Relaxed structures from a DFT study of interstitial H in amorphous In-Ga-Zn oxide (In:Ga:Zn = 1:2:1)

They can include metastable forms and reference structures, such as a clean host or a free molecule. Learned potentials proposed many of the starting structures, and made any amorphous part.

A periodic cell (Ga36HIn18O99Zn18, charge +1), relaxed in r2SCAN:
172
Lattice="13.0268 0 0 0 13.0268 0 0 0 13.0268" pbc="T T T"
Ga 3.28 8.333 0.012
Ga 1.28 2.61 0.128
O 12.853 3.807 0.142
O 8.533 12.958 0.107
Ga 10.466 8.029 0.335
O 8.132 5.411 0.482
O 4.769 9.222 0.524
O 7.019 2.579 0.594
Ga 8.615 1.616 0.696
O 0.201 11.605 0.824
Ga 11.316 3.108 0.94
O 12.358 8.414 0.899
Ga 11.858 10.265 0.867
O 10.037 9.781 1.034
Zn 8.765 11.307 1.047
Ga 1.479 5.897 1.108
O 2.325 4.263 1.195
Ga 0.079 0.423 1.355
O 1.754 1.292 1.357
O 4.304 2.369 1.472
O 2.863 7.152 1.465
O 7.285 9.969 1.535
O 11.7 1.578 1.867
Ga 9.13 5.514 1.989
O 9.707 7.286 1.958
O 10.626 4.444 2.084
Ga 8.415 8.628 2.245
Ga 3.73 3.989 2.323
Zn 5.614 8.986 2.266
In 3.444 0.495 2.435
O 5.496 4.564 2.404
O 0.357 6.124 2.509
O 6.922 7.527 2.495
O 8.511 1.741 2.554
In 6.371 2.352 2.61
O 2.986 11.509 2.722
Zn 12.709 8.059 2.799
O 12.007 10.212 2.842
O 9.56 11.925 2.812
O 5.56 0.346 2.879
In 0.949 11.033 2.997
Ga 6.453 5.918 3.212
Ga 2.724 7.827 3.176
O 1.332 8.982 3.297
O 0.311 0.035 3.376
O 4.237 8.75 3.509
O 8.157 5.173 3.591
In 11.85 5.212 3.585
Ga 9.171 0.463 3.687
Zn 12.071 1.564 3.755
Ga 10.517 10.709 3.78
O 9.142 9.35 3.882
O 3.175 3.954 4.141
O 12.531 3.376 4.272
O 3.12 0.997 4.403
Ga 6.049 12.565 4.448
O 12.081 7.114 4.522
In 3.507 10.367 4.544
H 9.186 8.742 4.636
O 10.66 0.714 4.743
O 6.048 2.712 4.661
O 5.583 6.339 4.738
O 2.427 6.836 4.729
O 7.762 0.183 4.838
O 5.553 10.856 4.796
Zn 1.37 3.728 4.889
Zn 4.21 2.373 5.145
Zn 3.848 5.524 5.087
O 1.623 11.134 5.133
In 1.432 0.226 5.332
Ga 8.628 4.622 5.361
O 10.458 5.057 5.459
Ga 0.737 6.998 5.48
O 11.098 10.963 5.51
O 8.598 2.837 5.699
Ga 7.108 1.685 5.839
O 5.604 0.372 6.092
O 1.073 2.2 6.055
Zn 11.8 3.576 6.118
O 0.597 5.215 6.062
Zn 10.916 6.931 6.099
O 3.738 9.212 6.409
Ga 11.184 13.013 6.366
Ga 6.146 6.473 6.475
O 0.317 8.434 6.517
In 6.014 9.931 6.624
In 0.229 10.489 6.635
O 9.567 8.227 6.725
O 7.629 5.425 6.751
O 12.943 12.594 6.783
O 4.442 5.765 6.998
O 7.846 10.876 7.008
O 11.215 1.808 7.118
O 4.021 2.375 7.118
In 9.911 10.257 7.116
Zn 3.303 7.38 7.221
O 2.656 0.161 7.387
Zn 9.347 2.327 7.426
O 6.325 8.037 7.408
Ga 4.466 0.519 7.482
Ga 2.148 2.11 7.534
O 7.673 1.216 7.667
O 10.023 12.341 7.666
Ga 8.182 12.473 7.909
O 12.297 3.972 8.034
Ga 0.851 5.045 8.012
O 1.631 6.737 8.069
O 11.369 6.774 8.111
Ga 3.371 9.913 8.135
O 2.231 3.816 8.239
Zn 4.284 4.197 8.241
O 11.821 9.947 8.207
O 4.937 10.91 8.183
O 1.697 10.585 8.288
Zn 12.952 8.07 8.44
Ga 9.777 7.722 8.513
Ga 12.3 2.174 8.598
O 9.274 3.7 8.725
Zn 10.772 5.025 8.829
O 6.015 3.529 8.879
O 0.957 1.543 8.95
In 7.507 4.954 8.994
O 3.699 8.302 9.037
In 1.489 12.507 9.083
O 5.001 0.427 9.22
Zn 5.649 7.981 9.337
O 8.934 6.462 9.481
O 9.623 9.323 9.509
O 7.735 12.074 9.631
Zn 6.083 11.079 9.723
In 6.526 1.76 9.764
O 3.59 5.128 9.97
O 11.402 1.772 10.131
O 0.783 5.106 10.064
O 6.207 6.3 10.095
In 2.237 6.917 10.149
In 11.424 10.597 10.147
Zn 2.194 3.764 10.275
O 0.451 8.052 10.318
O 6.586 9.245 10.511
O 0.014 12.003 10.512
In 9.667 2.862 10.745
O 10.794 4.636 10.745
O 8.242 1.359 10.804
Ga 8.413 9.231 10.911
O 2.594 12.422 10.917
Ga 4.299 13.025 10.97
O 7.966 4.26 11.122
Ga 4.829 5.747 11.146
O 10.486 12.283 11.077
Ga 11.981 0.387 11.213
Ga 8.627 12.545 11.268
O 5.375 11.658 11.466
O 5.107 1.555 11.553
In 9.21 5.986 11.586
In 12.514 5.323 11.67
O 3.726 7.158 11.69
O 2.586 2.804 11.876
O 11.954 9.771 11.963
O 8.23 10.756 11.954
Zn 1.365 11.311 12.032
O 8.902 7.994 12.164
Ga 0.284 8.403 12.166
O 5.233 4.417 12.396
O 11.025 6.5 12.527
O 0.974 6.587 12.501
O 1.845 9.423 12.523
O 12.975 1.104 12.561
Ga 4.311 2.777 12.628
In 6.259 10.183 12.573
Ga 7.052 4.159 12.736
O 9.913 2.641 12.888

A periodic cell (Ga36HIn18O99Zn18, charge +1), relaxed in HSE06:
172
Lattice="13.0268 0 0 0 13.0268 0 0 0 13.0268" pbc="T T T"
Ga 3.28 8.322 0.001
Ga 1.251 2.567 0.095
O 12.85 3.793 0.128
O 8.547 12.959 0.094
Ga 10.458 8.041 0.332
O 8.149 5.398 0.486
O 4.777 9.206 0.494
O 7.023 2.581 0.597
Ga 8.611 1.611 0.693
O 0.212 11.611 0.838
Ga 11.316 3.114 0.942
O 12.353 8.418 0.885
Ga 11.881 10.268 0.852
O 10.069 9.805 0.984
Zn 8.766 11.297 1.037
Ga 1.49 5.899 1.117
O 2.341 4.28 1.208
O 1.758 1.282 1.344
Ga 0.087 0.418 1.366
O 4.3 2.364 1.475
O 2.856 7.172 1.469
O 7.286 9.947 1.516
O 11.723 1.589 1.863
O 9.688 7.295 1.938
Ga 9.134 5.516 1.995
O 10.641 4.464 2.084
Ga 8.379 8.603 2.243
Zn 5.591 8.961 2.24
Ga 3.732 3.983 2.332
In 3.43 0.489 2.442
O 5.498 4.55 2.408
O 8.493 1.715 2.546
O 0.347 6.125 2.501
O 6.898 7.506 2.49
In 6.359 2.323 2.597
O 2.97 11.515 2.74
Zn 12.712 8.058 2.788
O 12.006 10.22 2.833
O 9.544 11.912 2.813
O 5.538 0.332 2.877
In 0.942 11.035 3.014
Ga 6.451 5.896 3.216
Ga 2.712 7.847 3.176
O 1.319 8.992 3.292
O 0.317 0.038 3.38
O 4.221 8.773 3.502
O 8.166 5.189 3.598
In 11.864 5.212 3.591
Ga 9.155 0.444 3.684
Zn 12.061 1.566 3.753
Ga 10.511 10.696 3.764
O 9.136 9.332 3.856
O 3.18 3.954 4.148
O 12.525 3.383 4.282
O 3.117 0.987 4.404
O 12.089 7.101 4.532
Ga 6.025 12.577 4.457
O 6.048 2.683 4.636
H 9.166 8.742 4.619
In 3.506 10.373 4.555
O 10.643 0.715 4.731
O 5.589 6.329 4.738
O 2.416 6.844 4.717
O 7.744 0.178 4.83
O 5.533 10.874 4.83
Zn 1.369 3.727 4.896
Zn 4.21 2.369 5.143
Zn 3.841 5.542 5.081
O 1.629 11.132 5.142
In 1.436 0.22 5.329
Ga 8.625 4.632 5.371
O 10.451 5.062 5.463
Ga 0.738 7.001 5.491
O 11.071 10.953 5.492
O 8.58 2.853 5.713
Ga 7.111 1.683 5.83
O 1.086 2.188 6.045
O 5.593 0.391 6.096
Zn 11.789 3.586 6.124
O 0.608 5.218 6.072
Zn 10.912 6.931 6.108
Ga 11.177 13.011 6.347
O 3.729 9.222 6.417
Ga 6.143 6.474 6.474
O 0.328 8.442 6.524
In 6.017 9.943 6.635
In 0.247 10.492 6.655
O 12.933 12.584 6.733
O 7.623 5.432 6.758
O 9.576 8.235 6.752
O 4.443 5.768 6.993
O 7.852 10.869 7.018
O 11.205 1.807 7.114
O 4.013 2.39 7.119
In 9.92 10.261 7.102
Zn 3.312 7.384 7.237
O 2.666 0.175 7.41
Zn 9.333 2.329 7.435
O 6.306 8.045 7.39
Ga 4.47 0.552 7.492
Ga 2.136 2.106 7.535
O 10.023 12.335 7.643
O 7.675 1.203 7.654
Ga 8.19 12.469 7.907
O 12.297 3.969 8.038
Ga 0.856 5.036 8.019
O 1.634 6.726 8.074
O 11.367 6.775 8.123
Ga 3.379 9.914 8.14
Zn 4.289 4.199 8.24
O 11.82 9.962 8.209
O 4.952 10.887 8.202
O 2.221 3.8 8.256
O 1.715 10.611 8.29
Zn 12.955 8.057 8.444
Ga 9.788 7.728 8.534
Ga 12.283 2.17 8.593
O 9.275 3.699 8.742
O 0.933 1.524 8.93
O 6.03 3.527 8.893
Zn 10.779 5.024 8.854
In 7.516 4.953 9.005
O 3.697 8.304 9.042
In 1.515 12.516 9.104
O 5.015 0.433 9.225
Zn 5.657 7.985 9.334
O 8.941 6.458 9.488
O 9.647 9.313 9.545
O 7.752 12.078 9.63
Zn 6.103 11.082 9.735
In 6.522 1.768 9.781
O 3.591 5.126 9.966
O 11.395 1.78 10.134
O 0.777 5.111 10.074
O 6.196 6.291 10.078
In 2.241 6.911 10.142
In 11.44 10.603 10.146
Zn 2.192 3.779 10.286
O 0.473 8.042 10.319
O 6.597 9.243 10.516
O 0.02 12.021 10.495
O 8.244 1.367 10.794
In 9.665 2.869 10.758
O 10.796 4.632 10.771
Ga 8.42 9.232 10.925
O 2.605 12.427 10.926
Ga 4.31 13.024 10.975
O 7.974 4.274 11.135
Ga 4.83 5.741 11.14
O 10.494 12.282 11.062
Ga 11.984 0.39 11.198
Ga 8.639 12.548 11.261
O 5.379 11.659 11.473
O 5.092 1.562 11.554
In 9.215 5.993 11.588
In 12.516 5.326 11.681
O 3.715 7.138 11.687
O 2.579 2.811 11.885
O 12.025 9.808 11.948
O 8.217 10.762 11.95
Zn 1.361 11.298 12.032
O 8.883 7.989 12.174
Ga 0.294 8.396 12.163
O 5.238 4.412 12.388
O 0.966 6.58 12.517
O 11.035 6.552 12.47
O 1.856 9.412 12.516
O 12.976 1.092 12.558
Ga 4.301 2.781 12.637
In 6.258 10.18 12.563
Ga 7.054 4.161 12.742
O 9.913 2.637 12.898

A periodic cell (Ga36HIn18O99Zn18, charge +1), relaxed in r2SCAN:
172
Lattice="13.0268 0 0 0 13.0268 0 0 0 13.0268" pbc="T T T"
O 12.859 3.751 0.103
O 8.51 12.964 0.113
Ga 3.57 7.972 0.162
Ga 1.466 2.881 0.37
Ga 10.377 8.121 0.375
H 2.118 9.898 0.356
O 7.021 2.571 0.606
O 8.13 5.476 0.553
O 10.233 9.991 0.628
Ga 8.628 1.612 0.712
O 12.399 8.494 0.713
O 4.919 9.052 0.65
Ga 12.02 10.359 0.725
Ga 11.297 3.181 0.963
Zn 8.789 11.28 1.039
O 0.385 11.596 1.001
Ga 1.449 5.937 1.197
Ga 0.049 0.437 1.337
O 1.711 1.307 1.285
O 2.252 4.277 1.402
O 4.277 2.39 1.487
O 3.02 6.921 1.615
O 7.397 9.982 1.719
O 11.742 1.65 1.851
Ga 9.141 5.647 2.036
O 10.63 4.548 2.078
O 9.72 7.451 2.056
In 3.417 0.5 2.425
Ga 3.785 4.008 2.389
O 5.541 4.569 2.405
Zn 5.726 9.08 2.435
O 0.245 6.204 2.498
O 8.534 1.749 2.567
In 6.397 2.328 2.623
O 6.96 7.56 2.747
Zn 12.682 8.119 2.745
Ga 8.414 8.695 2.696
O 2.983 11.516 2.718
O 9.729 12.013 2.701
O 12.032 10.093 2.757
O 5.543 0.347 2.865
In 0.928 11.037 3.043
O 1.392 8.962 3.143
Ga 2.777 7.8 3.239
Ga 6.467 5.897 3.294
O 0.287 0.061 3.393
O 8.187 5.184 3.628
O 4.257 8.765 3.557
Ga 9.204 0.449 3.675
In 11.802 5.25 3.657
Ga 10.586 10.712 3.663
Zn 12.049 1.571 3.758
O 9.227 9.522 4.138
O 3.184 3.93 4.175
O 12.501 3.397 4.265
O 3.081 1.017 4.381
Ga 6.039 12.549 4.427
In 3.454 10.383 4.542
O 12.051 7.15 4.575
O 6.071 2.688 4.662
O 2.408 6.782 4.729
O 7.768 0.141 4.798
O 10.651 0.737 4.781
O 5.532 6.267 4.785
O 5.504 10.853 4.76
Zn 1.35 3.73 4.877
Zn 4.231 2.339 5.135
O 1.566 11.12 5.131
Zn 3.804 5.479 5.173
In 1.396 0.225 5.324
Ga 8.622 4.608 5.397
O 11.22 10.987 5.408
O 10.447 5.045 5.499
Ga 0.71 6.98 5.47
O 8.598 2.821 5.738
Ga 7.134 1.64 5.838
O 1.018 2.207 6.036
O 5.59 0.371 6.067
Zn 11.793 3.531 6.132
O 0.586 5.205 6.064
Zn 10.85 6.932 6.137
O 3.693 9.207 6.419
In 9.529 10.146 6.36
Ga 11.166 12.961 6.39
Ga 6.112 6.46 6.509
O 0.562 8.44 6.504
In 5.847 9.894 6.61
In 0.11 10.439 6.633
O 7.592 5.401 6.764
O 9.524 8.17 6.846
O 12.939 12.577 6.829
O 7.653 10.863 6.95
O 4.021 2.381 7.106
O 4.409 5.768 7.054
O 11.185 1.741 7.186
Zn 3.238 7.377 7.235
O 2.624 0.194 7.281
Ga 4.434 0.504 7.449
O 6.273 8.033 7.409
Ga 2.135 2.167 7.487
Zn 9.331 2.308 7.478
O 9.934 12.088 7.479
O 7.689 1.145 7.662
Ga 8.17 12.374 7.92
O 12.252 3.978 8.035
Ga 0.806 5.04 8.024
O 1.616 6.706 8.139
O 11.447 6.781 8.125
O 2.23 3.86 8.198
Zn 4.306 4.16 8.247
O 11.851 9.695 8.211
Ga 3.284 9.893 8.165
O 4.833 10.921 8.184
O 1.631 10.58 8.27
Zn 0.023 8.07 8.447
Ga 12.283 2.197 8.634
Ga 9.953 7.869 8.613
O 9.268 3.722 8.742
O 0.977 1.651 8.938
O 6.043 3.519 8.933
Zn 10.753 5.086 8.864
In 1.373 12.556 8.875
In 7.547 4.986 8.974
O 3.664 8.285 9.064
O 4.893 0.44 9.205
Zn 5.621 7.978 9.331
O 9.021 6.512 9.47
O 7.573 12.123 9.635
In 6.498 1.686 9.728
Zn 5.972 11.038 9.73
O 9.721 9.298 9.784
O 3.598 5.02 9.987
O 6.219 6.284 10.023
In 11.43 10.595 10.015
O 12.711 12.275 10.007
O 11.304 1.89 10.145
O 0.773 5.053 10.107
In 2.284 6.801 10.188
Zn 2.146 3.668 10.262
O 0.549 7.997 10.395
O 6.55 9.236 10.513
O 8.208 1.386 10.817
In 9.595 2.95 10.782
O 10.791 4.693 10.792
O 2.391 12.528 10.79
Ga 4.141 12.991 10.922
Ga 8.361 9.244 11.003
O 10.291 12.176 10.968
Ga 11.658 0.373 11.074
Ga 4.914 5.607 11.08
O 7.964 4.344 11.176
Ga 8.498 12.554 11.28
O 5.11 11.535 11.44
O 5.069 1.437 11.569
In 9.204 6.064 11.583
In 12.509 5.392 11.71
O 3.849 7.019 11.694
O 12.627 10.254 11.841
Zn 0.845 11.949 11.851
O 2.624 2.901 11.969
O 8.052 10.789 12.004
Ga 0.422 8.469 12.16
O 8.778 8.007 12.275
O 5.285 4.369 12.41
O 12.794 0.552 12.471
Ga 4.382 2.723 12.624
O 1.058 6.557 12.554
O 10.993 6.595 12.561
In 6.158 10.18 12.584
Ga 7.1 4.189 12.816
O 2.14 9.146 12.775
O 9.905 2.668 12.912

A periodic cell (Ga36HIn18O99Zn18, charge +1), relaxed in HSE06:
172
Lattice="13.0268 0 0 0 13.0268 0 0 0 13.0268" pbc="T T T"
O 12.859 3.749 0.11
O 8.519 12.962 0.093
Ga 3.568 7.969 0.154
Ga 1.472 2.893 0.388
Ga 10.373 8.121 0.368
H 2.099 9.86 0.409
O 7.023 2.574 0.607
O 8.147 5.463 0.555
O 4.929 9.042 0.615
O 10.243 9.988 0.613
Ga 8.623 1.603 0.703
O 12.399 8.491 0.717
Ga 12.026 10.352 0.727
Ga 11.295 3.18 0.965
Zn 8.788 11.272 1.029
O 0.369 11.603 1.017
Ga 1.452 5.941 1.211
Ga 0.053 0.44 1.331
O 1.711 1.312 1.288
O 2.256 4.284 1.418
O 4.275 2.39 1.486
O 3.014 6.937 1.615
O 7.397 9.97 1.712
O 11.754 1.654 1.847
Ga 9.144 5.647 2.04
O 9.711 7.45 2.042
O 10.639 4.556 2.081
In 3.4 0.497 2.436
Ga 3.791 4.001 2.397
O 5.536 4.573 2.402
Zn 5.717 9.056 2.404
O 0.245 6.199 2.506
O 8.516 1.718 2.554
In 6.389 2.297 2.608
O 6.955 7.55 2.738
Zn 12.689 8.12 2.747
Ga 8.404 8.687 2.687
O 2.963 11.526 2.727
O 9.711 11.991 2.709
O 12.03 10.097 2.756
O 5.52 0.338 2.86
O 1.39 8.979 3.128
In 0.916 11.048 3.052
Ga 2.769 7.82 3.234
Ga 6.468 5.89 3.289
O 0.299 0.07 3.404
O 4.244 8.79 3.54
O 8.191 5.196 3.632
Ga 9.19 0.429 3.671
In 11.808 5.249 3.659
Ga 10.58 10.694 3.661
Zn 12.045 1.57 3.756
O 9.22 9.506 4.13
O 3.188 3.933 4.178
O 12.493 3.404 4.275
O 3.081 1.005 4.386
Ga 6.012 12.564 4.433
In 3.444 10.39 4.541
O 6.068 2.668 4.632
O 12.06 7.131 4.582
O 2.402 6.798 4.718
O 7.746 0.144 4.785
O 10.639 0.728 4.767
O 5.544 6.265 4.782
O 5.469 10.88 4.791
Zn 1.347 3.727 4.884
Zn 4.228 2.337 5.135
O 1.564 11.117 5.132
Zn 3.804 5.501 5.155
In 1.401 0.216 5.329
Ga 8.619 4.62 5.402
O 11.203 10.962 5.405
O 10.441 5.052 5.5
Ga 0.714 6.979 5.482
O 8.578 2.839 5.748
Ga 7.133 1.643 5.825
O 1.032 2.195 6.027
O 5.578 0.399 6.066
Zn 11.779 3.545 6.138
O 0.606 5.206 6.076
Zn 10.855 6.939 6.146
In 9.5 10.149 6.331
O 3.689 9.216 6.419
Ga 11.159 12.958 6.374
Ga 6.112 6.461 6.505
O 0.546 8.441 6.506
In 5.834 9.902 6.611
In 0.11 10.439 6.648
O 7.59 5.41 6.771
O 12.928 12.568 6.8
O 9.545 8.195 6.862
O 7.642 10.865 6.93
O 4.41 5.77 7.041
O 4.007 2.398 7.108
O 11.171 1.744 7.176
Zn 3.25 7.38 7.249
O 2.63 0.207 7.299
O 6.259 8.041 7.388
O 9.919 12.087 7.44
Ga 4.434 0.541 7.454
Ga 2.119 2.162 7.492
Zn 9.313 2.309 7.483
O 7.684 1.137 7.649
Ga 8.167 12.372 7.904
O 12.255 3.976 8.04
Ga 0.814 5.033 8.033
O 1.618 6.7 8.142
O 11.442 6.784 8.138
O 2.218 3.84 8.231
Zn 4.306 4.168 8.244
O 11.888 9.707 8.246
Ga 3.291 9.893 8.165
O 4.846 10.894 8.201
O 1.65 10.601 8.257
Zn 0.024 8.067 8.458
Ga 12.264 2.192 8.624
Ga 9.957 7.871 8.624
O 9.267 3.72 8.756
O 0.946 1.626 8.914
O 6.054 3.525 8.936
Zn 10.759 5.085 8.885
In 1.381 12.555 8.885
In 7.556 4.985 8.98
O 3.666 8.286 9.063
O 4.924 0.438 9.199
Zn 5.635 7.982 9.322
O 9.029 6.506 9.475
O 7.609 12.101 9.624
In 6.496 1.705 9.736
Zn 5.995 11.045 9.733
O 9.743 9.284 9.809
O 3.603 5.031 9.981
O 6.215 6.277 10.009
In 11.447 10.587 10.038
O 12.727 12.262 10.016
O 11.293 1.878 10.138
O 0.771 5.069 10.121
In 2.29 6.806 10.178
Zn 2.15 3.696 10.286
O 0.583 8.003 10.409
O 6.562 9.234 10.517
O 8.209 1.385 10.796
In 9.597 2.947 10.788
O 10.798 4.681 10.812
O 2.407 12.536 10.784
Ga 4.154 12.994 10.913
Ga 8.371 9.242 11.01
O 10.306 12.172 10.962
Ga 11.672 0.368 11.064
Ga 4.917 5.611 11.075
O 7.977 4.349 11.184
Ga 8.514 12.549 11.265
O 5.126 11.55 11.44
O 5.056 1.456 11.552
In 9.214 6.063 11.582
In 12.512 5.386 11.722
O 3.838 7.008 11.693
O 12.639 10.246 11.85
Zn 0.853 11.948 11.849
O 2.626 2.919 11.989
O 8.045 10.786 12.001
Ga 0.427 8.457 12.171
O 8.776 7.995 12.271
O 5.297 4.369 12.397
O 12.795 0.541 12.468
O 11.004 6.623 12.519
Ga 4.384 2.731 12.628
O 1.043 6.548 12.574
In 6.155 10.179 12.561
Ga 7.106 4.191 12.817
O 2.139 9.145 12.792
O 9.905 2.662 12.918

A periodic cell (Ga36HIn18O99Zn18, charge +1), relaxed in r2SCAN:
172
Lattice="13.0268 0 0 0 13.0268 0 0 0 13.0268" pbc="T T T"
O 12.861 3.741 0.079
Ga 3.535 7.986 0.142
O 8.501 12.935 0.126
Ga 10.375 8.132 0.317
H 2.06 9.885 0.342
Ga 1.469 2.877 0.354
O 8.172 5.414 0.505
O 7.019 2.552 0.603
O 4.878 9.067 0.624
O 10.221 9.988 0.605
Ga 8.624 1.588 0.709
O 12.395 8.492 0.747
Ga 12.005 10.349 0.775
Ga 11.306 3.15 0.941
O 0.389 11.576 1.002
Zn 8.787 11.267 1.069
Ga 1.445 5.941 1.184
Ga 0.062 0.421 1.325
O 1.718 1.298 1.263
O 2.255 4.279 1.378
O 4.272 2.378 1.478
O 3.002 6.936 1.608
O 7.361 9.947 1.633
O 11.755 1.631 1.84
O 10.652 4.54 2.035
Ga 9.138 5.606 2.014
O 9.732 7.388 1.955
In 3.425 0.491 2.416
Ga 3.781 3.998 2.373
O 5.54 4.545 2.397
Zn 5.712 9.027 2.39
O 0.252 6.202 2.494
O 8.537 1.729 2.564
In 6.402 2.32 2.621
O 6.949 7.498 2.607
Ga 8.41 8.638 2.592
O 2.99 11.513 2.736
O 9.687 11.957 2.748
Zn 12.658 8.126 2.761
O 12.007 10.119 2.794
O 5.551 0.34 2.868
In 0.925 11.033 3.056
Ga 2.764 7.81 3.237
O 1.372 8.96 3.169
Ga 6.465 5.881 3.268
O 0.311 0.067 3.388
O 4.259 8.76 3.541
O 8.189 5.169 3.607
In 11.802 5.249 3.634
Ga 9.206 0.427 3.679
Zn 12.061 1.572 3.747
Ga 10.501 10.62 3.73
O 9.221 9.359 4.036
O 3.184 3.952 4.161
O 12.507 3.401 4.25
O 3.09 1.041 4.362
Ga 6.056 12.55 4.43
O 12.049 7.146 4.56
In 3.498 10.383 4.551
O 6.073 2.697 4.659
O 7.773 0.153 4.813
O 10.658 0.747 4.767
O 5.553 6.288 4.764
O 2.409 6.812 4.754
O 5.55 10.848 4.784
Zn 1.354 3.737 4.863
Zn 4.233 2.357 5.128
O 1.601 11.126 5.133
Zn 3.819 5.499 5.151
In 1.416 0.239 5.309
Ga 8.629 4.607 5.384
O 11.18 10.996 5.446
O 10.448 5.061 5.483
Ga 0.7 6.986 5.478
O 8.607 2.823 5.722
Ga 7.134 1.654 5.835
O 1.031 2.217 6.025
O 5.598 0.369 6.071
Zn 11.808 3.562 6.124
O 0.575 5.205 6.054
Zn 10.825 6.964 6.104
O 3.723 9.202 6.404
Ga 11.183 12.999 6.377
Ga 6.132 6.459 6.494
O 0.443 8.439 6.515
In 5.966 9.908 6.619
In 0.157 10.468 6.608
O 7.597 5.386 6.758
In 9.818 10.183 6.816
O 12.954 12.595 6.805
O 9.507 8.159 6.871
O 4.43 5.759 7.034
O 7.79 10.835 7.043
O 11.211 1.783 7.15
O 4.02 2.381 7.094
Zn 3.27 7.377 7.211
O 2.626 0.189 7.272
Ga 4.434 0.507 7.444
O 6.288 8.026 7.404
Ga 2.138 2.164 7.481
Zn 9.348 2.311 7.456
O 9.99 12.231 7.599
O 7.686 1.175 7.659
Ga 8.175 12.419 7.933
O 12.267 3.988 8.041
Ga 0.821 5.049 8.011
O 1.625 6.722 8.095
O 11.737 9.813 8.126
Ga 3.32 9.898 8.132
O 2.232 3.858 8.191
Zn 4.31 4.156 8.236
O 11.433 6.772 8.154
O 4.876 10.915 8.16
O 1.649 10.569 8.251
Zn 13.004 8.068 8.436
Ga 12.294 2.2 8.617
Ga 9.89 7.769 8.63
O 9.279 3.705 8.738
O 0.981 1.639 8.928
O 6.026 3.474 8.937
Zn 10.767 5.051 8.883
In 1.385 12.547 8.877
In 7.523 4.931 8.973
O 3.675 8.289 9.046
O 4.857 0.438 9.208
Zn 5.627 7.96 9.319
O 8.977 6.45 9.485
O 7.528 12.198 9.641
In 6.494 1.639 9.741
O 9.701 9.268 9.742
Zn 5.98 11.03 9.736
O 3.596 5.039 9.961
O 6.208 6.262 10.014
In 11.415 10.577 10.047
O 12.721 12.237 10.004
O 11.311 1.872 10.121
O 0.785 5.081 10.083
In 2.287 6.838 10.149
Zn 2.158 3.691 10.253
O 0.544 8.037 10.355
O 6.544 9.227 10.49
In 9.595 2.919 10.776
O 10.783 4.656 10.824
O 2.385 12.497 10.795
O 8.198 1.384 10.859
Ga 4.134 12.964 10.931
Ga 8.347 9.22 10.984
O 10.286 12.176 10.954
Ga 11.669 0.358 11.052
O 7.957 4.312 11.149
Ga 4.899 5.607 11.078
Ga 8.495 12.546 11.289
O 5.115 11.517 11.444
O 5.066 1.407 11.582
In 9.197 6.047 11.583
In 12.517 5.383 11.679
O 3.825 7.015 11.686
O 12.586 10.229 11.85
Zn 0.835 11.912 11.851
O 2.624 2.9 11.95
O 8.062 10.778 11.96
Ga 0.367 8.441 12.15
O 11.059 6.78 12.292
O 8.727 7.988 12.271
O 5.279 4.355 12.396
O 12.793 0.527 12.46
O 1.039 6.56 12.54
Ga 4.377 2.708 12.615
In 6.18 10.175 12.601
Ga 7.096 4.152 12.781
O 2.093 9.14 12.753
O 9.911 2.628 12.904
